Relaxed surfaces of AlPt3Fe2 (P4/mmm)

Miller indices refer to the conventional cell with roughly a = 2.8 Å, c = 10.9 Å. A slab's termination, or an adsorbate's site, needn't be the most stable one. Unless it was free, the lattice is the bulk crystal's, which may come from another functional.

A (103) slab (5 Al, 10 Fe and 15 Pt atoms, net moment 36.4 μB), relaxed in r2SCAN:
30
Lattice="2.7788 0 0 0 13.7271 0 0 0 23.1716" pbc="T T F"
Pt 1.389 10.437 6.979
Al 0 12.677 6.972
Pt 1.389 1.136 7.229
Fe 0 3.477 7.19
Fe 0 8.065 7.16
Pt 1.389 5.795 7.517
Al 0 10.376 9.069
Pt 1.389 12.655 9.217
Fe 0 1.216 9.426
Pt 1.389 3.516 9.402
Pt 1.389 8.137 9.448
Fe 0 5.775 9.711
Pt 1.389 10.81 11.276
Fe 0 13.208 11.498
Pt 1.389 1.801 11.586
Al 0 8.665 11.586
Fe 0 4.121 11.674
Pt 1.389 6.519 11.896
Fe 0 11.555 13.461
Fe 0 2.386 13.746
Pt 1.389 9.192 13.724
Pt 1.389 0.086 13.77
Pt 1.389 4.674 13.954
Al 0 6.953 14.103
Pt 1.389 11.534 15.655
Pt 1.389 2.466 15.943
Fe 0 0.125 15.982
Fe 0 9.265 16.012
Al 0 4.652 16.199
Pt 1.389 6.892 16.193

A (102) slab (5 Al, 10 Fe and 15 Pt atoms, net moment 36.2 μB), relaxed in r2SCAN with the first 11 atoms held:
30
Lattice="2.7788 0 0 0 12.2404 0 0 0 26.2307" pbc="T T F"
Al 0 8.455 11.235
Pt 1.389 6.294 11.693
Fe 0 3.957 12.062
Pt 1.389 1.704 12.473
Fe 0 11.693 12.885
Pt 1.389 9.355 13.253
Al 0 7.194 13.711
Pt 1.389 5.032 14.169
Fe 0 2.695 14.537
Pt 1.389 0.443 14.949
Fe 0 10.431 15.361
Fe 0 6.448 7.499
Pt 1.389 4.311 7.638
Fe 0 2.098 7.906
Pt 1.389 12.196 8.394
Al 0 10.074 8.56
Pt 1.389 7.991 9.067
Fe 0 5.268 9.651
Pt 1.389 2.884 10.007
Fe 0 0.63 10.529
Pt 1.389 10.579 10.775
Pt 1.389 8.028 15.715
Al 0 5.848 16.25
Pt 1.389 3.674 16.582
Fe 0 1.321 17.101
Pt 1.389 11.295 17.391
Fe 0 9.097 17.723
Pt 1.389 6.638 18.208
Al 0 4.584 18.845
Pt 1.389 2.503 19.039

A (101) slab (4 Al, 8 Fe and 12 Pt atoms, net moment 28.9 μB), relaxed in r2SCAN:
24
Lattice="2.7788 0 0 0 11.2544 0 0 0 25.8895" pbc="T T F"
Fe 0 3.472 7.391
Pt 1.389 1.409 8.031
Al 0 10.626 8.684
Pt 1.389 4.965 8.95
Fe 0 2.879 9.794
Pt 1.389 8.775 9.765
Fe 0 6.545 10.534
Pt 1.389 0.639 10.691
Pt 1.389 4.428 11.642
Al 0 9.885 11.585
Fe 0 2.196 12.372
Pt 1.389 7.817 12.49
Pt 1.389 0.007 13.4
Fe 0 5.628 13.517
Pt 1.389 3.396 14.247
Al 0 9.193 14.305
Pt 1.389 7.185 15.199
Fe 0 1.279 15.355
Fe 0 4.945 16.096
Pt 1.389 10.304 16.124
Pt 1.389 2.859 16.939
Al 0 8.452 17.206
Pt 1.389 6.415 17.858
Fe 0 4.352 18.498

A (001) slab (1 Al, 2 Fe and 3 Pt atoms, net moment 6.9 μB), relaxed in r2SCAN with the first 2 atoms held:
6
Lattice="2.7788 0 0 0 2.7788 0 0 0 23.2109" pbc="T T F"
Fe 0 0 10.75
Pt 1.389 1.389 12.665
Fe 0 0 7.143
Pt 1.389 1.389 8.922
Al 0 0 14.444
Pt 1.389 1.389 16.042
